Relaxed structures from a DFT study of a single Ru adatom on Ru(0001) with Au in a quarter of its top layer

They can include metastable forms and reference structures, such as a clean host or a free molecule. Learned potentials proposed many of the starting structures, and made any amorphous part.

A clean slab (Au4Ru60), relaxed in r2SCAN+rVV10 with the first 32 atoms held:
64
Lattice="10.7864 0 0 5.3932 9.3413 0 0 0 21.9" pbc="T T F"
Ru 0 0 2
Ru 2.697 0 2
Ru 5.393 0 2
Ru 8.09 0 2
Ru 1.348 2.335 2
Ru 4.045 2.335 2
Ru 6.742 2.335 2
Ru 9.438 2.335 2
Ru 2.697 4.671 2
Ru 5.393 4.671 2
Ru 8.09 4.671 2
Ru 10.786 4.671 2
Ru 4.045 7.006 2
Ru 6.742 7.006 2
Ru 9.438 7.006 2
Ru 12.135 7.006 2
Ru 2.697 1.557 4.127
Ru 5.393 1.557 4.127
Ru 8.09 1.557 4.127
Ru 10.786 1.557 4.127
Ru 4.045 3.892 4.127
Ru 6.742 3.892 4.127
Ru 9.438 3.892 4.127
Ru 12.135 3.892 4.127
Ru 5.393 6.228 4.127
Ru 8.09 6.228 4.127
Ru 10.786 6.228 4.127
Ru 13.483 6.228 4.127
Ru 6.742 8.563 4.127
Ru 9.438 8.563 4.127
Ru 12.135 8.563 4.127
Ru 14.831 8.563 4.127
Ru 0 0 6.241
Ru 2.697 0.017 6.22
Ru 5.393 0 6.241
Ru 8.09 0.017 6.22
Ru 1.363 2.327 6.22
Ru 4.03 2.327 6.22
Ru 6.756 2.327 6.22
Ru 9.423 2.327 6.22
Ru 2.697 4.671 6.241
Ru 5.393 4.688 6.22
Ru 8.09 4.671 6.241
Ru 10.786 4.688 6.22
Ru 4.06 6.997 6.22
Ru 6.727 6.997 6.22
Ru 9.453 6.997 6.22
Ru 12.12 6.997 6.22
Ru 5.393 1.554 8.308
Ru 10.786 1.554 8.308
Ru 4.043 3.893 8.308
Ru 6.744 3.893 8.308
Ru 9.436 3.893 8.308
Ru 12.137 3.893 8.308
Ru 8.09 6.225 8.308
Ru 13.483 6.225 8.308
Ru 6.739 8.564 8.308
Ru 9.44 8.564 8.308
Ru 12.132 8.564 8.308
Ru 14.834 8.564 8.308
Au 2.697 1.557 8.604
Au 8.09 1.557 8.604
Au 5.393 6.228 8.604
Au 10.786 6.228 8.604

A clean slab (Au4Ru60), relaxed in PBEsol with the first 32 atoms held:
64
Lattice="10.7644 0 0 5.3822 9.3222 0 0 0 21.8553" pbc="T T F"
Ru 0 0 1.996
Ru 2.691 0 1.996
Ru 5.382 0 1.996
Ru 8.073 0 1.996
Ru 1.346 2.33 1.996
Ru 4.037 2.33 1.996
Ru 6.728 2.33 1.996
Ru 9.419 2.33 1.996
Ru 2.691 4.661 1.996
Ru 5.382 4.661 1.996
Ru 8.073 4.661 1.996
Ru 10.764 4.661 1.996
Ru 4.037 6.992 1.996
Ru 6.728 6.992 1.996
Ru 9.419 6.992 1.996
Ru 12.11 6.992 1.996
Ru 2.691 1.554 4.118
Ru 5.382 1.554 4.118
Ru 8.073 1.554 4.118
Ru 10.764 1.554 4.118
Ru 4.037 3.884 4.118
Ru 6.728 3.884 4.118
Ru 9.419 3.884 4.118
Ru 12.11 3.884 4.118
Ru 5.382 6.215 4.118
Ru 8.073 6.215 4.118
Ru 10.764 6.215 4.118
Ru 13.456 6.215 4.118
Ru 6.728 8.545 4.118
Ru 9.419 8.545 4.118
Ru 12.11 8.545 4.118
Ru 14.801 8.545 4.118
Ru 0 0 6.227
Ru 2.691 0.013 6.209
Ru 5.382 0 6.227
Ru 8.073 0.013 6.209
Ru 1.357 2.324 6.209
Ru 4.025 2.324 6.209
Ru 6.739 2.324 6.209
Ru 9.407 2.324 6.209
Ru 2.691 4.661 6.227
Ru 5.382 4.674 6.209
Ru 8.073 4.661 6.227
Ru 10.764 4.674 6.209
Ru 4.048 6.985 6.209
Ru 6.716 6.985 6.209
Ru 9.43 6.985 6.209
Ru 12.098 6.985 6.209
Ru 5.382 1.551 8.295
Ru 10.764 1.551 8.295
Ru 4.034 3.886 8.295
Ru 6.73 3.886 8.295
Ru 9.416 3.886 8.295
Ru 12.112 3.886 8.295
Ru 8.073 6.212 8.295
Ru 13.456 6.212 8.295
Ru 6.725 8.547 8.295
Ru 9.421 8.547 8.295
Ru 12.108 8.547 8.295
Ru 14.803 8.547 8.295
Au 2.691 1.554 8.576
Au 8.073 1.554 8.576
Au 5.382 6.215 8.576
Au 10.764 6.215 8.576

A clean slab (Au4Ru60), relaxed in RPBE with the first 32 atoms held:
64
Lattice="10.9376 0 0 5.4688 9.4723 0 0 0 22.207" pbc="T T F"
Ru 0 0 2.028
Ru 2.734 0 2.028
Ru 5.469 0 2.028
Ru 8.203 0 2.028
Ru 1.367 2.368 2.028
Ru 4.102 2.368 2.028
Ru 6.836 2.368 2.028
Ru 9.57 2.368 2.028
Ru 2.734 4.736 2.028
Ru 5.469 4.736 2.028
Ru 8.203 4.736 2.028
Ru 10.938 4.736 2.028
Ru 4.102 7.104 2.028
Ru 6.836 7.104 2.028
Ru 9.57 7.104 2.028
Ru 12.305 7.104 2.028
Ru 2.734 1.579 4.184
Ru 5.469 1.579 4.184
Ru 8.203 1.579 4.184
Ru 10.938 1.579 4.184
Ru 4.102 3.947 4.184
Ru 6.836 3.947 4.184
Ru 9.57 3.947 4.184
Ru 12.305 3.947 4.184
Ru 5.469 6.315 4.184
Ru 8.203 6.315 4.184
Ru 10.938 6.315 4.184
Ru 13.672 6.315 4.184
Ru 6.836 8.683 4.184
Ru 9.57 8.683 4.184
Ru 12.305 8.683 4.184
Ru 15.039 8.683 4.184
Ru 0 0 6.327
Ru 2.734 0.017 6.306
Ru 5.469 0 6.327
Ru 8.203 0.017 6.306
Ru 1.382 2.359 6.306
Ru 4.087 2.359 6.306
Ru 6.851 2.359 6.306
Ru 9.556 2.359 6.306
Ru 2.734 4.736 6.327
Ru 8.203 4.736 6.327
Ru 5.469 4.753 6.306
Ru 10.938 4.753 6.306
Ru 4.116 7.096 6.306
Ru 6.821 7.096 6.306
Ru 9.585 7.096 6.306
Ru 12.29 7.096 6.306
Ru 5.469 1.573 8.421
Ru 10.938 1.573 8.421
Ru 4.097 3.95 8.421
Ru 6.841 3.95 8.421
Ru 9.566 3.95 8.421
Ru 12.31 3.95 8.421
Ru 8.203 6.309 8.421
Ru 13.672 6.309 8.421
Ru 6.831 8.686 8.421
Ru 9.575 8.686 8.421
Ru 12.3 8.686 8.421
Ru 15.044 8.686 8.421
Au 2.734 1.579 8.754
Au 8.203 1.579 8.754
Au 5.469 6.315 8.754
Au 10.938 6.315 8.754
